Relaxed structures from a DFT study of interstitial Si in Ni3Si (Pm-3m)

They can include metastable forms and reference structures, such as a clean host or a free molecule. Learned potentials proposed many of the starting structures, and made any amorphous part.

A periodic cell (Ni96Si33), relaxed in r2SCAN:
129
Lattice="6.9283 6.9283 6.9283 6.9283 -6.9283 -6.9283 -6.9283 6.9283 -6.9283" pbc="T T T"
Ni 0.01 1.636 -12.126
Ni 1.805 -1.788 -10.461
Ni -1.725 1.736 -10.398
Ni 1.734 1.748 -10.397
Si 0.008 0.031 -10.341
Si 3.465 0.113 -10.265
Si 3.554 -3.533 -10.111
Ni 1.731 -0.012 -8.68
Ni 0.014 1.73 -8.664
Ni -1.676 3.463 -8.685
Ni 5.147 3.47 -8.692
Ni 3.468 -1.726 -8.631
Ni 5.198 0.001 -8.646
Ni 3.45 1.756 -8.639
Ni 1.724 3.47 -8.644
Si -3.374 3.395 -7.212
Ni 5.203 -5.192 -6.925
Si 6.94 -3.467 -6.905
Ni 1.731 -1.726 -6.927
Ni 5.195 -1.748 -6.923
Si 0.015 -0.004 -6.922
Si 3.448 0 -6.918
Ni -1.707 1.711 -6.937
Ni 1.727 1.726 -6.927
Ni 5.168 1.72 -6.93
Si -0.004 3.465 -6.919
Si 3.464 3.479 -6.909
Ni -5.124 5.14 -6.862
Ni -1.765 5.226 -6.936
Ni 1.718 5.209 -6.931
Ni 5.188 5.215 -6.927
Si 3.447 6.916 -6.92
Ni 5.236 -3.481 -5.197
Ni 8.627 -3.462 -5.197
Ni 3.44 -1.799 -5.197
Ni 6.91 -1.704 -5.197
Ni 5.06 -0.059 -5.197
Ni 1.746 -0.004 -5.197
Ni 6.823 1.446 -5.197
Ni 0.011 1.745 -5.197
Ni 3.448 1.773 -5.197
Ni -1.75 3.457 -5.197
Ni 1.705 3.472 -5.197
Ni 5.234 3.47 -5.197
Ni 7.637 3.496 -5.197
Ni -0.015 5.211 -5.197
Ni 3.447 5.161 -5.197
Si -3.292 5.388 -5.197
Ni 6.879 5.566 -5.197
Ni -5.003 6.939 -5.197
Ni 1.738 6.929 -5.197
Ni -1.742 6.977 -5.197
Ni 5.05 6.984 -5.197
Ni 0.002 8.656 -5.197
Si 6.94 -3.467 -3.49
Ni 8.659 -1.752 -3.466
Ni 1.731 -1.726 -3.468
Ni 5.195 -1.748 -3.472
Si 0.015 -0.003 -3.472
Si 3.448 0 -3.476
Ni -1.707 1.711 -3.458
Ni 1.727 1.726 -3.467
Ni 5.169 1.72 -3.465
Ni 8.663 1.8 -3.53
Si -0.004 3.465 -3.476
Si 3.464 3.479 -3.486
Ni -1.766 5.226 -3.459
Ni 1.718 5.209 -3.463
Ni 5.187 5.215 -3.468
Si 0.006 6.929 -3.465
Si 3.447 6.916 -3.475
Ni 1.719 8.643 -3.467
Ni -1.726 8.67 -3.463
Si 6.932 -0.028 -3.443
Si 10.387 -0.033 -3.434
Si 6.813 3.456 -3.23
Ni 3.468 -1.726 -1.764
Ni 8.651 0.009 -1.766
Ni 3.451 1.756 -1.756
Ni 1.724 3.47 -1.751
Ni 3.467 8.618 -1.769
Ni 1.727 10.388 -1.766
Ni 6.93 -1.725 -1.732
Ni 10.381 -1.723 -1.729
Ni 1.731 -0.012 -1.714
Ni 5.198 0.001 -1.749
Ni 0.014 1.73 -1.73
Ni 6.922 1.714 -1.726
Ni 10.396 1.69 -1.697
Ni -1.676 3.463 -1.71
Ni 5.147 3.47 -1.703
Ni 8.655 3.46 -1.701
Ni 0.002 5.203 -1.735
Ni 3.452 5.205 -1.737
Ni 6.938 5.209 -1.734
Ni 1.723 6.938 -1.7
Ni 5.205 6.924 -1.735
Ni -0.006 8.643 -1.74
Si -0.115 10.384 -0.237
Si 0.008 0.031 -0.054
Si 3.466 0.113 -0.13
Si 6.934 0 -0.001
Ni 1.734 1.748 0.003
Ni 5.202 1.742 -0.003
Ni 8.648 1.714 0
Si 3.45 3.483 0.011
Si 6.929 3.466 0.009
Si 10.393 3.455 0.011
Ni 1.731 5.176 0
Ni 5.202 5.192 -0.005
Si 0.004 6.9 -0.024
Si 3.459 6.895 -0.032
Ni 1.735 8.728 0.064
Ni 3.486 1.804 1.731
Ni 10.365 1.788 1.731
Ni 5.214 3.476 1.731
Ni 8.638 3.45 1.731
Ni 3.48 5.202 1.731
Ni 6.959 5.162 1.731
Ni 1.735 6.885 1.731
Ni 5.319 6.862 1.731
Ni 3.573 8.363 1.731
Ni 2.768 10.414 1.731
Si 3.449 3.483 3.451
Si 6.929 3.466 3.453
Si 10.393 3.455 3.451
Ni 5.202 5.192 3.467
Ni 6.938 5.209 5.196
Ni 5.205 6.924 5.197

A periodic cell (Ni96Si33), relaxed in r2SCAN:
129
Lattice="6.9283 6.9283 6.9283 6.9283 -6.9283 -6.9283 -6.9283 6.9283 -6.9283" pbc="T T T"
Ni 0.012 1.702 -12.126
Ni 1.774 -1.733 -10.448
Ni 1.76 1.744 -10.396
Ni -1.737 1.759 -10.393
Si -0.009 0.116 -10.159
Si 3.495 0.088 -10.23
Ni -1.722 3.474 -8.668
Ni 1.736 3.478 -8.653
Ni 3.459 -1.733 -8.643
Ni 1.742 0.007 -8.637
Ni 0.006 1.786 -8.633
Ni 3.466 1.762 -8.626
Ni 3.483 5.196 -8.605
Ni 5.191 -5.17 -6.932
Si 3.467 -3.459 -6.911
Si 6.939 -3.464 -6.915
Ni 1.742 -1.733 -6.921
Ni 5.199 -1.733 -6.924
Si 0.004 -0.003 -6.92
Si 3.467 -0.006 -6.911
Si 6.938 -0.001 -6.915
Ni 1.717 1.74 -6.919
Ni 5.191 1.705 -6.932
Si -0.014 3.478 -6.908
Si 3.449 3.481 -6.929
Ni -5.155 5.196 -6.876
Ni -1.786 5.195 -6.93
Ni 1.698 5.196 -6.919
Ni 5.305 5.196 -6.851
Si -0.014 6.913 -6.908
Si 3.45 6.91 -6.929
Ni 5.219 -3.458 -5.198
Ni 8.627 -3.441 -5.198
Ni 3.464 -1.733 -5.198
Ni 6.928 -1.733 -5.198
Ni 1.696 -0.009 -5.198
Ni 5.219 -0.007 -5.198
Ni 8.627 -0.024 -5.198
Ni 3.415 1.642 -5.198
Ni -0.017 1.772 -5.198
Ni 6.941 1.761 -5.198
Ni -1.865 3.447 -5.198
Ni 4.977 3.369 -5.198
Ni 1.732 3.463 -5.198
Ni 7.062 4.168 -5.198
Si -3.366 5.195 -5.199
Ni -0.05 5.196 -5.198
Ni 3.442 5.196 -5.198
Ni 7.064 6.223 -5.198
Ni -1.866 6.944 -5.198
Ni 1.732 6.928 -5.198
Ni -4.705 6.981 -5.198
Ni 4.978 7.022 -5.198
Ni -0.017 8.619 -5.198
Si 3.467 -3.459 -3.485
Si 6.939 -3.464 -3.481
Si 10.391 -3.43 -3.453
Ni 1.742 -1.733 -3.475
Ni 5.199 -1.733 -3.472
Ni 8.677 -1.732 -3.455
Si 0.004 -0.003 -3.477
Si 3.467 -0.006 -3.485
Si 6.939 -0.001 -3.482
Si 10.391 -0.035 -3.453
Ni 1.717 1.74 -3.477
Ni 5.191 1.705 -3.465
Ni 8.688 1.719 -3.467
Si -0.014 3.478 -3.488
Si 3.45 3.481 -3.467
Ni -1.786 5.195 -3.466
Ni 1.699 5.196 -3.477
Ni 5.305 5.196 -3.545
Si -0.014 6.913 -3.488
Si 3.45 6.91 -3.467
Ni -1.725 8.671 -3.464
Ni 1.717 8.652 -3.477
Si 10.424 3.375 -3.302
Si 6.919 3.347 -3.231
Ni 3.459 -1.732 -1.753
Ni 1.742 0.007 -1.759
Ni 0.006 1.785 -1.763
Ni 3.466 1.762 -1.77
Ni 3.483 5.196 -1.791
Ni 0.006 8.606 -1.763
Ni 3.466 8.63 -1.77
Ni 1.743 10.385 -1.759
Ni 6.925 -1.733 -1.739
Ni 5.206 -0.01 -1.74
Ni 8.665 -0.015 -1.725
Ni 6.934 1.678 -1.705
Ni 10.394 1.701 -1.698
Ni -1.722 3.474 -1.728
Ni 1.736 3.478 -1.743
Ni 5.189 3.467 -1.729
Ni 8.671 3.456 -1.709
Ni -0.003 5.196 -1.729
Ni 6.947 5.196 -1.715
Ni -1.722 6.918 -1.728
Ni 1.737 6.913 -1.743
Ni 5.189 6.924 -1.729
Ni -1.74 10.395 -1.739
Si -0.009 0.116 -0.237
Si 3.495 0.088 -0.166
Si -0.009 10.275 -0.238
Si 3.495 10.303 -0.166
Ni 1.759 1.744 0
Ni 5.203 1.743 -0.004
Ni 8.645 1.723 0.009
Si 3.462 3.499 -0.015
Si 6.933 3.466 0.009
Ni 1.749 5.196 -0.013
Ni 5.19 5.196 -0.011
Si 3.462 6.893 -0.015
Ni 1.759 8.648 -0.001
Ni 5.203 8.649 -0.004
Ni 10.343 1.821 1.73
Ni 3.529 1.938 1.73
Ni 5.273 3.503 1.73
Ni 8.625 3.472 1.73
Ni 3.476 5.196 1.73
Ni 6.947 5.196 1.73
Ni 5.272 6.889 1.73
Ni 3.529 8.454 1.73
Ni 2.222 10.339 1.73
Si 6.933 3.466 3.452
Ni 5.19 5.196 3.472
Ni 5.203 8.649 3.464
Ni 6.947 5.196 5.175
Ni 5.189 6.924 5.189

A periodic cell (Ni96Si33), relaxed in r2SCAN:
129
Lattice="6.9283 6.9283 6.9283 6.9283 -6.9283 -6.9283 -6.9283 6.9283 -6.9283" pbc="T T T"
Ni 1.724 0.006 -12.096
Si 3.469 -3.438 -10.375
Si 0.018 -0.003 -10.392
Si 3.442 0.012 -10.382
Ni -1.609 1.733 -10.43
Ni 1.716 1.733 -10.383
Si 3.442 3.454 -10.383
Ni 3.449 -1.742 -8.676
Ni 1.724 -0.01 -8.676
Ni 5.161 -0.008 -8.676
Ni -1.694 3.486 -8.67
Ni 1.724 3.476 -8.676
Ni 5.161 3.474 -8.676
Ni -0.008 1.733 -8.602
Ni 3.442 1.733 -8.634
Si 6.922 -6.912 -6.93
Si 6.922 -3.48 -6.93
Ni 5.134 -1.775 -6.93
Ni 1.733 -1.721 -6.93
Si 6.794 -0.255 -6.93
Si 0.007 -0.001 -6.93
Si 3.457 0.002 -6.93
Ni 1.735 1.733 -6.93
Ni 5.199 1.733 -6.93
Si 0.007 3.466 -6.93
Si 3.457 3.464 -6.93
Si 6.794 3.72 -6.93
Si -3.293 3.836 -6.93
Ni 1.733 5.186 -6.93
Ni 5.134 5.24 -6.93
Ni -5.196 5.278 -6.93
Ni -1.627 5.278 -6.93
Ni -0.008 1.733 -5.258
Ni 6.945 -5.196 -5.236
Ni 5.207 -3.463 -5.195
Ni 8.652 -3.469 -5.168
Ni 3.45 -1.742 -5.184
Ni 6.933 -1.728 -5.183
Ni 1.724 -0.01 -5.184
Ni 5.161 -0.008 -5.184
Ni 3.442 1.733 -5.226
Ni -1.694 3.486 -5.19
Ni 1.724 3.476 -5.184
Ni 5.161 3.474 -5.184
Ni -3.453 5.232 -5.165
Ni 0.024 5.217 -5.18
Ni 3.449 5.208 -5.184
Ni 6.933 5.193 -5.183
Ni -1.731 6.943 -5.195
Ni 1.742 6.942 -5.213
Ni 5.207 6.929 -5.195
Ni -0.007 8.661 -5.158
Ni 3.493 8.661 -5.173
Ni 6.814 1.733 -4.879
Si 6.947 -3.46 -3.464
Si 3.469 -3.438 -3.485
Ni 5.202 -1.729 -3.467
Ni 8.666 -1.672 -3.492
Si 0.018 -0.003 -3.468
Si 3.442 0.012 -3.478
Ni 1.716 1.733 -3.477
Si 0.018 3.469 -3.468
Si 3.442 3.453 -3.478
Ni 8.666 5.137 -3.492
Ni -1.726 5.199 -3.465
Ni 5.202 5.194 -3.467
Si 0.004 6.897 -3.489
Si 3.469 6.904 -3.485
Ni -1.879 8.661 -3.522
Ni 1.757 8.661 -3.486
Si 6.932 -0.031 -3.443
Si 10.397 -0.025 -3.447
Ni -1.608 1.733 -3.43
Ni 5.05 1.733 -3.41
Ni 8.684 1.733 -3.446
Si 6.932 3.496 -3.443
Ni 1.738 5.256 -3.44
Ni -0.115 8.661 -2.054
Ni 3.576 8.661 -1.966
Ni 3.475 -1.696 -1.767
Ni 6.952 -1.711 -1.752
Ni 1.724 0.006 -1.764
Ni 6.921 1.733 -1.773
Ni 10.421 1.733 -1.76
Ni 1.724 3.46 -1.764
Ni 3.475 5.161 -1.767
Ni 6.952 5.176 -1.752
Ni 10.378 -1.721 -1.747
Ni 5.198 0.015 -1.737
Ni 8.67 0.014 -1.719
Ni 0.017 1.733 -1.696
Ni 3.431 1.733 -1.682
Ni -1.721 3.465 -1.737
Ni 5.198 3.45 -1.737
Ni 8.67 3.452 -1.719
Ni 0.005 5.201 -1.749
Ni 5.234 6.907 -1.741
Ni 1.772 7.002 -1.578
Ni 1.772 10.319 -1.578
Si 3.467 0.019 -0.002
Si 6.966 0.05 -0.002
Si 10.382 0.023 -0.002
Ni 1.721 1.733 -0.002
Ni 5.223 1.733 -0.002
Ni 8.674 1.733 -0.002
Ni 12.11 1.733 -0.002
Si 3.468 3.446 -0.002
Si 6.966 3.415 -0.002
Si 10.382 3.443 -0.002
Ni 1.732 5.116 -0.002
Ni 5.302 5.116 -0.002
Si 3.635 6.558 -0.002
Ni 0.668 8.661 -0.003
Si 2.678 8.661 -0.001
Ni 5.058 8.661 -0.002
Ni 1.772 7.003 1.574
Ni 1.772 10.319 1.574
Ni 3.431 1.733 1.679
Ni 5.198 3.45 1.734
Ni 8.67 3.452 1.716
Ni 6.952 5.177 1.748
Ni 5.234 6.907 1.738
Ni 3.475 5.161 1.763
Ni 3.576 8.661 1.964
Si 6.932 3.496 3.439
Ni 8.666 5.137 3.489
Ni 5.202 5.194 3.464
Ni 6.933 5.193 5.18
Ni 5.207 6.929 5.192

A periodic cell (Ni96Si33), relaxed in r2SCAN:
129
Lattice="6.9283 6.9283 6.9283 6.9283 -6.9283 -6.9283 -6.9283 6.9283 -6.9283" pbc="T T T"
Ni -0.026 1.732 -12.096
Ni -1.712 1.732 -10.359
Ni 1.492 1.732 -10.275
Si 3.459 -0.371 -10.217
Ni 3.458 1.732 -8.793
Ni 5.194 -3.478 -8.654
Ni 3.458 -1.813 -8.55
Ni 1.719 -0.021 -8.618
Ni 5.198 -0.021 -8.618
Ni -1.735 3.465 -8.645
Ni 1.719 3.486 -8.618
Ni 5.198 3.486 -8.618
Ni -0.007 5.199 -8.65
Ni 3.459 5.277 -8.55
Ni -0.042 1.732 -8.532
Si -3.47 6.673 -7.058
Ni 5.231 -5.196 -6.931
Si 6.899 -3.432 -6.92
Ni 5.208 -1.752 -6.9
Si 3.459 -0.001 -6.917
Si 6.921 -0.003 -6.906
Ni 1.787 1.732 -6.932
Ni 5.13 1.732 -6.932
Si -0.004 3.468 -6.905
Si 3.459 3.466 -6.917
Si 6.921 3.468 -6.906
Ni -1.723 5.2 -6.919
Ni 1.709 5.216 -6.9
Ni 5.208 5.216 -6.9
Si 0.018 6.897 -6.92
Si 6.9 6.897 -6.92
Ni 5.176 -3.477 -5.182
Ni 6.949 -1.791 -5.186
Ni 3.459 -1.721 -5.191
Ni 1.713 -0.011 -5.2
Ni 5.205 -0.011 -5.2
Ni 8.624 0.005 -5.2
Ni 0.005 1.732 -5.207
Ni 3.459 1.732 -5.189
Ni 6.912 1.732 -5.208
Ni -1.707 3.459 -5.199
Ni 1.713 3.475 -5.2
Ni 5.205 3.475 -5.2
Ni 8.624 3.459 -5.199
Ni -3.47 5.116 -5.192
Ni 3.459 5.186 -5.191
Ni -0.032 5.256 -5.186
Ni 6.949 5.256 -5.187
Ni 1.741 6.941 -5.182
Ni 5.176 6.941 -5.182
Ni -5.046 7.002 -5.152
Ni -1.894 7.002 -5.152
Ni 0.015 8.661 -5.167
Ni 3.459 8.66 -5.178
Si -3.471 8.66 -4.245
Si 6.903 -3.438 -3.455
Ni 5.204 -1.742 -3.474
Si 0.006 0.011 -3.482
Si 3.459 0.001 -3.467
Si 6.911 0.011 -3.482
Si 10.387 0.019 -3.456
Ni 1.754 1.732 -3.481
Ni 5.163 1.732 -3.481
Ni 8.706 1.732 -3.493
Si 10.387 3.446 -3.456
Si 0.006 3.453 -3.482
Si 3.459 3.463 -3.467
Si 6.911 3.453 -3.482
Ni 1.713 5.207 -3.474
Ni 5.204 5.207 -3.474
Si 0.013 6.903 -3.455
Si 6.903 6.903 -3.455
Si 3.459 6.95 -3.47
Si 3.459 10.371 -3.47
Ni 8.622 -1.696 -3.449
Ni -1.704 5.161 -3.449
Ni 8.622 5.161 -3.449
Ni 1.701 8.66 -3.431
Si 10.387 -3.092 -3.289
Ni -1.505 8.66 -3.348
Ni -0.061 1.732 -1.874
Ni 6.979 1.732 -1.874
Ni 3.459 -1.775 -1.789
Ni 1.713 -0.009 -1.762
Ni 5.204 -0.009 -1.762
Ni 1.713 3.473 -1.762
Ni 5.204 3.473 -1.762
Ni 3.459 5.24 -1.789
Ni 8.652 0.014 -1.726
Ni 12.122 0.015 -1.726
Ni 3.459 1.732 -1.724
Ni 10.387 1.732 -1.701
Ni 8.652 3.45 -1.726
Ni -0.004 5.194 -1.722
Ni 6.921 5.194 -1.722
Ni 1.724 6.928 -1.717
Ni 5.194 6.928 -1.716
Ni 3.459 8.661 -1.742
Ni 1.724 10.393 -1.717
Ni -0.004 12.127 -1.722
Ni 0.03 8.661 -1.604
Ni 1.407 1.732 -0.11
Ni 5.511 1.732 -0.11
Si 3.458 3.72 -0.13
Si 10.387 0.05 0.042
Ni 8.615 1.732 -0.003
Si 10.387 3.415 0.042
Si 6.946 3.496 0.008
Ni 1.712 5.192 0.009
Ni 5.205 5.192 0.01
Ni 8.637 5.176 0.029
Si 3.459 6.945 -0.002
Si 6.925 6.925 0.023
Ni 1.764 8.661 0.021
Ni 5.153 8.661 0.022
Si 3.459 10.376 -0.002
Ni 1.712 12.128 0.009
Ni 3.459 1.732 0.673
Ni 8.67 3.451 1.746
Ni 6.897 5.137 1.742
Ni 3.458 5.277 1.736
Ni 5.221 6.934 1.729
Ni 3.458 8.66 1.726
Ni 1.882 3.391 1.776
Ni 5.034 3.391 1.777
Ni 5.139 8.66 3.436
Si 6.942 3.489 3.474
Ni 5.224 5.232 3.479
Ni 8.641 5.186 3.454
